Relaxed surfaces of Ba4Zr3TiO12 (I4mm)

Miller indices refer to the conventional cell with roughly a = 8.4 Å, c = 8.4 Å. A slab's termination, or an adsorbate's site, needn't be the most stable one. Unless it was free, the lattice is the bulk crystal's, which may come from another functional.

A (001) slab (12 Ba, 36 O, 3 Ti and 9 Zr atoms), relaxed in r2SCAN with the first 20 atoms held:
60
Lattice="8.302 0 0 0 8.302 0 0 0 26.2622" pbc="T T F"
O 4.151 0 12.098
Ba 2.08 2.08 12.072
Ba 6.222 2.08 12.072
O 0 4.151 12.098
O 4.151 4.151 12.062
Ba 2.08 6.222 12.072
Ba 6.222 6.222 12.072
O 0 0 12.19
Ti 0 0 14.108
Zr 4.151 4.151 14.123
O 2.01 0 14.18
Zr 4.151 0 14.17
O 6.292 0 14.18
O 0 2.01 14.18
O 4.151 2.076 14.201
Zr 0 4.151 14.17
O 2.076 4.151 14.201
O 6.226 4.151 14.201
O 4.151 6.226 14.201
O 0 6.292 14.18
O 0 0 7.939
O 4.151 0 7.916
O 0 4.151 7.916
Ba 2.1 2.1 8.072
Ba 6.202 2.1 8.072
O 4.151 4.151 8.061
Ba 2.1 6.202 8.072
Ba 6.202 6.202 8.072
Ti 4.151 4.151 9.947
Zr 0 0 9.967
O 2.078 0 9.988
Zr 4.151 0 9.969
O 6.224 0 9.988
O 0 2.078 9.988
O 4.151 2.14 9.97
Zr 0 4.151 9.969
O 2.14 4.151 9.97
O 6.162 4.151 9.97
O 0 6.224 9.988
O 4.151 6.162 9.97
O 0 0 16.228
O 4.151 0 16.281
O 0 4.151 16.281
O 4.151 4.151 16.261
Ba 2.074 2.074 16.363
Ba 6.228 2.074 16.363
Ba 2.074 6.228 16.363
Ba 6.228 6.228 16.363
Ti 4.151 4.151 18.084
Zr 0 0 18.215
O 4.151 2.153 18.216
O 2.153 4.151 18.216
O 6.149 4.151 18.216
O 4.151 6.149 18.216
O 2.085 0 18.322
Zr 4.151 0 18.27
O 6.217 0 18.322
O 0 2.085 18.322
Zr 0 4.151 18.27
O 0 6.217 18.322
